Relaxed structures: Fm-3m PrH2(111) on R-3m GeSb2Te4(0001)

9 cells of PrH2(111) on 7 of GeSb2Te4(0001), with [01-1] along [41-50]; the film is strained by −4.1% and −4.1% in the plane and +2.5% along its normal. The learned potential PET-MAD placed the film on the substrate, for up to three pairs of terminations. DFT then relaxed up to 6 Å on each side of the interface, with the rest of the substrate held and the rest of the film rigid, and the same atoms of each slab alone.

The interface (14 Ge, 72 H, 36 Pr, 28 Sb and 56 Te atoms), relaxed in r2SCAN+rVV10:
206
Lattice="-2.1299 11.0674 0 -8.5197 -7.3783 0 0 0 51.84" pbc="T T F"
Te -8.518 -4.918 6.67
Te -6.388 -1.229 6.67
Te -2.128 -1.229 6.67
Te -8.518 2.46 6.67
Te -4.258 2.46 6.67
Te -6.388 6.149 6.67
Te -2.128 6.149 6.67
Sb -8.514 -2.457 8.369
Sb -4.254 -2.457 8.369
Sb -6.384 1.232 8.369
Sb -2.124 1.232 8.369
Sb -8.514 4.921 8.369
Sb -4.254 4.921 8.369
Sb -2.124 8.61 8.369
Te -8.518 -7.376 10.379
Te -6.388 -3.687 10.379
Te -8.518 0.002 10.379
Te -4.258 0.002 10.379
Te -6.388 3.691 10.379
Te -2.129 3.692 10.379
Te -4.259 7.381 10.379
Ge -8.52 -4.919 12.035
Ge -6.39 -1.23 12.035
Ge -2.13 -1.23 12.035
Ge -8.52 2.459 12.035
Ge -4.26 2.459 12.035
Ge -6.39 6.148 12.035
Ge -2.13 6.149 12.035
Te -8.52 -2.459 13.724
Te -4.26 -2.459 13.724
Te -6.39 1.23 13.724
Te -2.13 1.23 13.724
Te -8.52 4.919 13.724
Te -4.26 4.919 13.724
Te -2.13 8.608 13.724
Sb -6.39 -3.689 15.733
Sb -8.52 0 15.733
Sb -4.26 0 15.733
Sb 0 0 15.733
Sb -6.39 3.689 15.733
Sb -2.13 3.689 15.733
Sb -4.26 7.378 15.733
Te -8.52 -4.919 17.433
Te -6.39 -1.23 17.433
Te -2.13 -1.23 17.433
Te -8.52 2.459 17.433
Te -4.26 2.459 17.433
Te -6.39 6.148 17.433
Te -2.13 6.149 17.433
Te -8.52 -2.459 20.388
Te -4.26 -2.459 20.388
Te -6.39 1.23 20.388
Te -2.13 1.23 20.388
Te -8.52 4.919 20.388
Te -4.26 4.919 20.388
Te -2.13 8.608 20.388
Sb -6.39 -3.689 22.088
Sb -8.52 0 22.088
Sb -4.26 0 22.088
Sb 0 0 22.088
Sb -6.39 3.689 22.088
Sb -2.13 3.689 22.088
Sb -4.26 7.378 22.088
Te -8.52 -4.919 24.097
Te -6.39 -1.23 24.097
Te -2.13 -1.23 24.097
Te -8.52 2.459 24.097
Te -4.26 2.459 24.097
Te -6.39 6.148 24.097
Te -2.13 6.149 24.097
Ge -8.52 -2.459 25.785
Ge -4.26 -2.459 25.785
Ge -6.39 1.23 25.785
Ge -2.13 1.23 25.785
Ge -8.52 4.919 25.785
Ge -4.26 4.919 25.785
Ge -2.13 8.608 25.785
Te -8.468 -0.015 27.27
Te -6.431 3.624 27.388
Te -2.104 3.693 27.395
Te -4.257 7.353 27.36
Te -4.411 0.005 27.537
Te -0.042 0.021 27.538
Te -6.469 -3.677 27.611
Sb -8.914 2.124 29.2
Sb -6.322 -1.061 29.436
Sb -8.46 -4.892 29.528
Sb -4.523 3.047 29.534
Sb -2.265 -1.472 29.654
Sb -6.084 5.56 29.66
Sb -2.45 7.476 29.863
Te -8.479 4.729 30.987
Te -4.487 -2.411 31.315
Te -6.155 1.425 31.257
Te -1.744 0.674 31.511
Te -8.794 -2.81 31.812
Te -4.271 5.634 32.175
Te -9.865 1.05 32.333
H -5.549 -4.077 33.624
H -6.342 -0.405 33.64
Pr -4.158 0.051 33.63
H -3.477 2.18 33.623
H -6.973 3.309 33.633
H -8.369 -6.477 33.827
H -2.707 -1.611 33.752
Pr -1.295 2.552 34.188
Pr -6.964 -2.451 34.324
Pr -8.377 4.95 34.272
Pr -7.654 1.282 34.403
Pr -2.021 6.17 34.403
Pr -5.584 7.431 34.376
Pr -4.903 3.695 34.469
Pr -2.798 10 34.455
H -4.827 -1.86 35.045
H -7.666 -4.533 35.144
H -8.337 -0.78 35.147
H -2.219 0.555 35.054
H -5.453 1.523 35.075
H -9.097 2.975 35.187
H -2.746 4.056 35.15
H -6.351 5.38 35.208
H -3.461 7.881 35.17
H -9.088 -2.857 35.282
H -4.19 5.759 35.64
H -9.802 0.887 35.756
H -1.349 2.491 36.576
H -7.001 -2.411 36.659
H -4.17 0.037 36.651
H -7.649 1.251 36.706
H -8.424 4.945 36.67
H -2.017 6.155 36.707
H -5.59 7.459 36.691
H -2.792 9.914 36.749
H -4.875 3.683 36.751
Pr -7.717 -4.496 37.532
Pr -4.87 -1.992 37.52
Pr -2.068 0.478 37.524
Pr -9.121 2.897 37.542
Pr -8.425 -0.764 37.583
Pr -5.571 1.65 37.555
Pr -2.747 4.131 37.591
Pr -6.307 5.375 37.557
Pr -3.447 7.826 37.58
H -8.424 -6.534 38.43
H -5.602 -4.06 38.435
H -9.127 -2.835 38.428
H -2.735 -1.599 38.418
H -6.307 -0.385 38.433
H -3.461 2.102 38.438
H -7.005 3.321 38.446
H -9.847 0.857 38.475
H -4.168 5.772 38.461
H -7.721 -4.48 39.872
H -4.881 -2.021 39.872
H -8.431 -0.791 39.872
H -2.042 0.438 39.872
H -5.591 1.668 39.872
H -9.141 2.898 39.872
H -2.752 4.127 39.872
H -6.301 5.357 39.872
H -3.461 7.817 39.872
Pr -8.429 -6.529 40.827
Pr -5.589 -4.069 40.827
Pr -9.139 -2.839 40.827
Pr -2.749 -1.61 40.827
Pr -6.299 -0.38 40.827
Pr -9.849 0.85 40.827
Pr -3.459 2.079 40.827
Pr -7.009 3.309 40.827
Pr -4.169 5.769 40.827
H -7.012 -2.43 41.809
H -4.172 0.029 41.809
H -7.722 1.259 41.809
H -1.332 2.489 41.809
H -4.882 3.718 41.809
H -8.432 4.948 41.809
H -2.042 6.178 41.809
H -5.592 7.407 41.809
H -2.752 9.867 41.809
H -8.434 -6.538 43.231
H -5.594 -4.079 43.231
H -9.144 -2.849 43.231
H -2.754 -1.619 43.231
H -6.304 -0.39 43.231
H -9.854 0.84 43.231
H -3.464 2.07 43.231
H -7.014 3.3 43.231
H -4.174 5.759 43.231
Pr -7.011 -2.434 44.128
Pr -4.172 0.026 44.128
Pr -7.721 1.255 44.128
Pr -1.332 2.485 44.128
Pr -4.882 3.715 44.128
Pr -8.431 4.944 44.128
Pr -2.042 6.174 44.128
Pr -5.592 7.404 44.128
Pr -2.752 9.863 44.128
H -7.725 -4.483 45.183
H -4.885 -2.024 45.183
H -8.435 -0.794 45.183
H -2.045 0.436 45.183
H -5.595 1.665 45.183
H -9.145 2.895 45.183
H -2.755 4.125 45.183
H -6.305 5.354 45.183
H -3.465 7.814 45.183

The strained slab of Fm-3m PrH2(111) alone (72 H and 36 Pr atoms), relaxed in r2SCAN+rVV10:
108
Lattice="-2.1299 11.0674 0 -8.5197 -7.3783 0 0 0 25.6" pbc="T T F"
H -8.524 -6.559 6.954
H -5.685 -4.099 6.954
H -9.235 -2.87 6.954
H -2.845 -1.64 6.954
H -6.395 -0.41 6.954
H -9.944 0.82 6.954
H -3.555 2.049 6.954
H -7.105 3.279 6.954
H -4.265 5.738 6.954
Pr -7.104 -2.459 7.985
Pr -4.264 0.001 7.985
Pr -7.814 1.231 7.985
Pr -1.424 2.46 7.985
Pr -4.974 3.69 7.985
Pr -8.524 4.92 7.985
Pr -2.134 6.149 7.985
Pr -5.684 7.379 7.985
Pr -2.844 9.839 7.985
H -7.814 -4.507 8.786
H -4.974 -2.048 8.786
H -8.524 -0.818 8.786
H -2.134 0.412 8.786
H -5.684 1.641 8.786
H -9.234 2.871 8.786
H -2.844 4.101 8.786
H -6.394 5.33 8.786
H -3.554 7.79 8.786
H -7.101 -2.458 10.277
H -4.261 0.002 10.277
H -7.811 1.231 10.277
H -1.421 2.461 10.277
H -4.971 3.691 10.277
H -8.521 4.92 10.277
H -2.131 6.15 10.277
H -5.681 7.38 10.277
H -2.842 9.839 10.277
Pr -7.81 -4.505 11.186
Pr -4.97 -2.045 11.186
Pr -8.52 -0.816 11.186
Pr -2.13 0.414 11.186
Pr -5.68 1.644 11.186
Pr -9.23 2.874 11.186
Pr -2.84 4.103 11.186
Pr -6.39 5.333 11.186
Pr -3.55 7.792 11.186
H -8.52 -6.554 12.086
H -5.68 -4.095 12.086
H -9.23 -2.865 12.086
H -2.84 -1.635 12.086
H -6.39 -0.406 12.086
H -9.94 0.824 12.086
H -3.55 2.054 12.086
H -7.1 3.284 12.086
H -4.26 5.743 12.086
H -7.809 -4.514 13.526
H -4.97 -2.054 13.526
H -8.519 -0.825 13.526
H -2.13 0.405 13.526
H -5.679 1.635 13.526
H -9.229 2.864 13.526
H -2.84 4.094 13.526
H -6.389 5.324 13.526
H -3.55 7.783 13.526
Pr -8.517 -6.562 14.481
Pr -5.678 -4.102 14.481
Pr -9.227 -2.873 14.481
Pr -2.838 -1.643 14.481
Pr -6.388 -0.413 14.481
Pr -9.937 0.816 14.481
Pr -3.548 2.046 14.481
Pr -7.097 3.276 14.481
Pr -4.258 5.735 14.481
H -7.1 -2.464 15.463
H -4.26 -0.004 15.463
H -7.81 1.226 15.463
H -1.42 2.455 15.463
H -4.97 3.685 15.463
H -8.52 4.915 15.463
H -2.13 6.144 15.463
H -5.68 7.374 15.463
H -2.84 9.834 15.463
H -8.522 -6.571 16.885
H -5.682 -4.112 16.885
H -9.232 -2.882 16.885
H -2.842 -1.653 16.885
H -6.392 -0.423 16.885
H -9.942 0.807 16.885
H -3.553 2.037 16.885
H -7.102 3.266 16.885
H -4.263 5.726 16.885
Pr -7.1 -2.467 17.782
Pr -4.26 -0.008 17.782
Pr -7.81 1.222 17.782
Pr -1.42 2.452 17.782
Pr -4.97 3.681 17.782
Pr -8.52 4.911 17.782
Pr -2.13 6.141 17.782
Pr -5.68 7.371 17.782
Pr -2.84 9.83 17.782
H -7.813 -4.517 18.837
H -4.973 -2.057 18.837
H -8.523 -0.827 18.837
H -2.133 0.402 18.837
H -5.683 1.632 18.837
H -9.233 2.862 18.837
H -2.843 4.091 18.837
H -6.393 5.321 18.837
H -3.553 7.781 18.837
